Relaxed structures from a DFT study of Cr on Hf's site in HfO2 (P21/c)

They can include metastable forms, forms that only their symmetry keeps from distorting, and reference structures, such as a clean host or a free molecule. Many lattices were held, and may come from another functional. Learned potentials proposed many of the starting structures, and made any amorphous part.

A supercell with the defect (1 Cr, 47 Hf and 96 O atoms, charge -1, net moment 3 μB), relaxed in HSE06:
144
Lattice="-4.2489 10.3633 -5.2169 4.2489 10.3633 5.2169 11.0918 -5.1816 -5.2374" pbc="T T T"
Cr 7.838 5.312 -8.709
O 6.203 6.486 -7.98
O 6.7 3.857 -7.727
O 6.653 9.022 -7.73
O 8.49 0.888 -7.054
O 8.5 6.041 -7.036
O 3.379 6.064 -7.043
O 8.482 11.238 -7.041
Hf 5.116 4.982 -6.785
Hf 5.084 10.139 -6.765
Hf 7.314 2.377 -6.319
Hf 7.307 7.544 -6.35
Hf 2.192 7.552 -6.304
O 8.977 -1.671 -6.023
O 3.918 3.475 -6.031
O 9.028 3.463 -6.02
O -1.193 8.638 -6.023
O 3.903 8.647 -6.02
O 9.025 8.639 -6.043
O 10.709 -3.791 -5.504
O 10.851 1.264 -5.352
O 5.742 6.447 -5.357
O 10.858 6.442 -5.351
O 10.857 11.638 -5.353
O 5.747 1.259 -5.348
O 0.628 6.434 -5.337
O 0.62 11.609 -5.336
O 5.746 11.627 -5.348
O 6.223 3.933 -5.117
O 1.109 9.104 -5.104
O 6.219 9.111 -5.124
O 8.054 1.714 -4.429
O 2.939 6.89 -4.42
O 8.048 6.895 -4.447
O -2.25 12.011 -4.393
O 2.937 12.077 -4.428
O 8.068 12.094 -4.435
Hf 9.802 -2.422 -4.166
Hf 4.657 2.809 -4.153
Hf 9.76 7.989 -4.157
Hf 9.813 13.227 -4.163
Hf 9.767 2.807 -4.147
Hf -0.471 7.998 -4.133
Hf 4.658 7.99 -4.148
Hf -0.546 13.118 -4.132
Hf 4.649 13.175 -4.147
Hf 6.888 0.206 -3.7
Hf 11.979 0.217 -3.712
Hf 1.755 5.391 -3.69
Hf 6.873 5.403 -3.707
Hf 11.99 5.403 -3.706
Hf 1.759 10.579 -3.698
Hf 6.886 10.596 -3.72
Hf 11.985 10.591 -3.709
Hf 6.876 15.767 -3.701
O 8.592 -0.885 -3.414
O 3.467 4.291 -3.399
O 8.583 4.306 -3.419
O -1.62 9.479 -3.384
O 3.477 9.49 -3.418
O 8.59 9.493 -3.428
O 3.463 14.67 -3.413
O 8.587 14.669 -3.415
O 5.311 1.333 -2.734
O 10.423 1.332 -2.738
O 0.198 6.516 -2.726
O 5.305 6.511 -2.734
O 10.405 6.521 -2.745
O 0.199 11.686 -2.72
O 5.314 11.701 -2.745
O 10.425 11.717 -2.74
O 5.306 16.878 -2.731
O 5.784 -1.34 -2.501
O 0.655 3.832 -2.493
O 5.781 3.846 -2.499
O 10.893 3.847 -2.509
O 0.688 9.024 -2.492
O 5.786 9.027 -2.51
O 10.892 9.038 -2.51
O 0.656 14.204 -2.491
O 5.776 14.217 -2.503
O 2.509 0.868 -1.832
O 7.616 0.873 -1.816
O 2.499 6.041 -1.804
O 7.618 6.059 -1.827
O 12.702 6.055 -1.835
O 2.509 11.241 -1.816
O 7.618 11.24 -1.83
O 2.488 16.425 -1.814
Hf 4.216 -0.218 -1.534
Hf 4.205 4.937 -1.514
Hf -0.897 4.955 -1.519
Hf 9.333 4.967 -1.541
Hf -0.878 10.134 -1.523
Hf 4.225 10.147 -1.54
Hf 9.332 10.152 -1.542
Hf -0.893 15.333 -1.524
Hf 4.204 15.337 -1.534
Hf 1.294 2.319 -1.055
Hf 6.43 2.374 -1.085
Hf 11.571 2.379 -1.088
Hf 6.434 7.55 -1.093
Hf 1.33 7.55 -1.083
Hf 11.555 7.564 -1.095
Hf 1.326 12.74 -1.087
Hf 6.452 12.748 -1.101
Hf 1.317 17.955 -1.075
O 3.014 3.443 -0.777
O 8.148 3.47 -0.807
O 13.27 3.484 -0.816
O 3.047 8.644 -0.807
O 8.148 8.647 -0.816
O 3.04 13.831 -0.804
O 4.87 6.428 -0.121
O 9.98 6.439 -0.129
O 4.886 11.623 -0.143
O 0.235 3.947 0.118
O 5.327 3.906 0.115
O 10.462 3.931 0.104
O 0.245 9.105 0.118
O 5.351 9.104 0.102
O 10.449 9.11 0.103
O 0.234 14.298 0.118
O 5.353 14.288 0.109
O 0.24 19.541 0.114
O 2.07 6.899 0.8
O 7.177 6.89 0.787
O 12.285 6.904 0.785
O 2.073 12.085 0.796
O 7.197 12.077 0.773
O 2.069 17.269 0.797
Hf 3.781 7.999 1.086
Hf 8.894 7.984 1.069
Hf 3.792 13.172 1.08
Hf 5.986 5.387 1.522
Hf 6.015 10.581 1.505
O 2.597 4.304 1.816
O 2.608 9.494 1.807
O 7.726 9.483 1.797
O 2.605 14.671 1.806
O 4.461 11.679 2.445
O 4.431 6.519 2.49
O 4.924 9.032 2.711
Hf 3.367 10.179 3.712
